Relaxed structures: I4/mmm Ba4As2O(001) on F-43m ZnS(110)

3 cells of Ba4As2O(001) on 4 of ZnS(110), with [1-10] along [1-10]; the film is strained by +4.6% and −1.4% in the plane and −0.7% along its normal. The learned potential PET-MAD placed the film on the substrate, for up to three pairs of terminations. DFT then relaxed up to 6 Å on each side of the interface, with the rest of the substrate held and the rest of the film rigid, and the same atoms of each slab alone.

The interface (18 As, 36 Ba, 9 O, 40 S and 40 Zn atoms), relaxed in r2SCAN+rVV10:
143
Lattice="-7.595 0 0 -3.7975 -10.7409 0 0 0 56" pbc="T T F"
S -7.597 -6.62 6.725
S -3.799 -6.62 6.725
S -7.597 -1.25 6.725
S -3.799 -1.25 6.725
Zn -9.497 -7.673 7.29
Zn -5.699 -7.673 7.29
Zn -5.699 -2.303 7.29
Zn -1.902 -2.303 7.29
Zn -7.593 -5.375 8.665
Zn -3.796 -5.375 8.665
Zn -7.593 -0.004 8.665
Zn -3.796 -0.004 8.665
S -9.493 -9.398 8.767
S -5.695 -9.398 8.767
S -5.695 -4.027 8.767
S -1.898 -4.027 8.767
S -7.594 -6.694 10.624
S -3.796 -6.694 10.624
S -7.594 -1.323 10.624
S -3.796 -1.323 10.624
Zn -9.493 -8.045 10.673
Zn -5.695 -8.045 10.673
Zn -5.695 -2.675 10.673
Zn -1.898 -2.675 10.673
S -9.494 -9.398 12.544
S -5.696 -9.398 12.544
Zn -7.595 -5.37 12.544
Zn -3.798 -5.37 12.544
S -5.696 -4.028 12.544
S -1.899 -4.028 12.544
Zn -3.798 0 12.544
Zn 0 0 12.544
Zn -9.494 -8.056 14.442
Zn -5.696 -8.056 14.442
S -7.595 -6.713 14.442
S -3.798 -6.713 14.442
Zn -5.696 -2.685 14.442
Zn -1.899 -2.685 14.442
S -7.595 -1.343 14.442
S -3.798 -1.343 14.442
S -9.494 -9.398 16.341
S -5.696 -9.398 16.341
Zn -7.595 -5.37 16.341
Zn -3.798 -5.37 16.341
S -5.696 -4.028 16.341
S -1.899 -4.028 16.341
Zn -3.798 0 16.341
Zn 0 0 16.341
Zn -9.494 -8.056 18.24
Zn -5.696 -8.056 18.24
S -7.595 -6.713 18.24
S -3.798 -6.713 18.24
Zn -5.696 -2.685 18.24
Zn -1.899 -2.685 18.24
S -7.595 -1.343 18.24
S -3.798 -1.343 18.24
Zn -3.798 -10.684 20.132
S -9.478 -9.359 20.143
S -5.714 -9.361 20.142
Zn -3.795 -5.403 20.09
S -5.698 -4.084 20.095
S -1.897 -4.078 20.105
Zn -7.597 -10.714 20.151
Zn -7.596 -5.451 20.254
Zn -5.703 -2.583 21.85
Zn -1.895 -2.574 21.867
S -3.802 -6.841 21.975
S -7.592 -1.314 21.96
Zn -9.394 -8.122 22.125
Zn -5.802 -8.134 22.131
S -3.804 -1.267 22.081
S -7.595 -6.636 22.323
Zn -3.79 -4.908 23.047
S -5.633 -3.849 23.816
S -1.981 -3.822 23.841
S -5.687 -9.556 23.945
S -9.484 -9.503 23.966
Zn -7.612 -4.991 24.337
Zn -3.791 -0.336 24.324
Zn -3.798 -8.68 24.972
Ba -7.502 -1.418 24.996
Ba -7.54 -8.058 26.034
Ba -3.835 -4.376 26.345
As -3.887 -0.925 26.689
As -7.614 -4.684 26.81
As -3.897 -7.73 27.052
Ba -9.591 -9.825 29.011
Ba -5.74 -9.857 29.056
O -3.827 -4.385 29.121
Ba -5.752 -2.611 29.106
Ba -1.87 -2.634 29.069
O -7.637 -8.086 29.199
Ba -9.505 -6.242 29.222
Ba -5.765 -6.233 29.248
O -7.634 -0.871 29.466
As -3.838 -8.027 31.39
As -7.635 -4.447 31.39
As -3.838 -0.867 31.39
Ba -7.64 -8.025 32.071
Ba -3.842 -4.445 32.071
Ba -7.64 -0.864 32.071
Ba -3.842 -8.024 34.643
Ba -7.639 -4.444 34.643
Ba -3.842 -0.864 34.643
As -7.643 -8.027 35.325
As -3.846 -4.446 35.325
As -7.643 -0.866 35.325
Ba -9.537 -9.816 37.636
Ba -5.738 -9.816 37.635
O -3.84 -8.024 37.636
Ba -9.536 -6.236 37.635
Ba -5.74 -6.236 37.636
O -7.637 -4.444 37.636
Ba -5.738 -2.655 37.635
Ba -1.942 -2.655 37.636
O -3.84 -0.864 37.636
As -7.635 -8.027 39.948
As -3.838 -4.447 39.948
As -7.635 -0.867 39.948
Ba -3.842 -8.025 40.629
Ba -7.64 -4.445 40.629
Ba -3.842 -0.864 40.629
Ba -7.639 -8.024 43.2
Ba -3.842 -4.444 43.2
Ba -7.639 -0.864 43.2
As -3.846 -8.027 43.883
As -7.643 -4.446 43.883
As -3.846 -0.866 43.883
Ba -9.534 -9.82 46.334
Ba -5.739 -9.816 46.333
Ba -9.537 -6.236 46.333
Ba -5.736 -6.24 46.334
Ba -5.739 -2.656 46.333
Ba -1.939 -2.659 46.334
O -7.629 -8.023 46.699
O -3.832 -4.443 46.699
O -7.629 -0.863 46.699
As -3.834 -8.036 48.549
As -7.631 -4.456 48.549
As -3.834 -0.875 48.549
Ba -7.639 -8.011 49.264
Ba -3.841 -4.431 49.264
Ba -7.639 -0.851 49.264

The strained slab of I4/mmm Ba4As2O(001) alone (18 As, 36 Ba and 9 O atoms), relaxed in r2SCAN+rVV10:
63
Lattice="-7.595 0 0 -3.7975 -10.7409 0 0 0 38.4" pbc="T T F"
Ba -7.561 -8.032 7.636
Ba -4.083 -4.454 7.632
Ba -7.424 -0.849 7.634
As -3.885 -8.03 8.292
As -7.519 -4.449 8.29
As -3.951 -0.861 8.291
O -7.634 -8.025 10.183
O -3.858 -4.444 10.184
O -7.622 -0.864 10.187
Ba -9.53 -6.214 10.437
Ba -1.931 -2.666 10.4
Ba -5.761 -9.855 10.483
Ba -9.559 -9.78 10.548
Ba -5.728 -6.259 10.58
Ba -5.731 -2.648 10.603
As -3.843 -8.024 12.952
As -7.64 -4.444 12.952
As -3.843 -0.864 12.952
Ba -7.645 -8.022 13.633
Ba -3.847 -4.441 13.633
Ba -7.645 -0.861 13.633
Ba -3.847 -8.021 16.204
Ba -7.644 -4.441 16.204
Ba -3.847 -0.861 16.204
As -7.649 -8.024 16.887
As -3.851 -4.443 16.887
As -7.649 -0.863 16.887
Ba -9.542 -9.813 19.198
Ba -5.744 -9.813 19.197
O -3.845 -8.021 19.197
Ba -9.541 -6.233 19.197
Ba -5.745 -6.233 19.198
O -7.642 -4.441 19.197
Ba -5.744 -2.652 19.197
Ba -1.948 -2.652 19.198
O -3.845 -0.86 19.197
As -7.64 -8.024 21.51
As -3.843 -4.444 21.51
As -7.64 -0.864 21.51
Ba -3.847 -8.022 22.191
Ba -7.645 -4.441 22.191
Ba -3.847 -0.861 22.191
Ba -7.644 -8.021 24.762
Ba -3.847 -4.441 24.762
Ba -7.644 -0.861 24.762
As -3.851 -8.024 25.445
As -7.649 -4.443 25.445
As -3.851 -0.863 25.445
Ba -9.539 -9.817 27.896
Ba -5.744 -9.813 27.895
Ba -9.542 -6.233 27.895
Ba -5.742 -6.237 27.896
Ba -5.744 -2.652 27.895
Ba -1.944 -2.656 27.896
O -7.635 -8.02 28.26
O -3.837 -4.44 28.26
O -7.635 -0.86 28.26
As -3.839 -8.033 30.11
As -7.636 -4.453 30.11
As -3.839 -0.872 30.11
Ba -7.644 -8.008 30.825
Ba -3.847 -4.428 30.825
Ba -7.644 -0.848 30.825
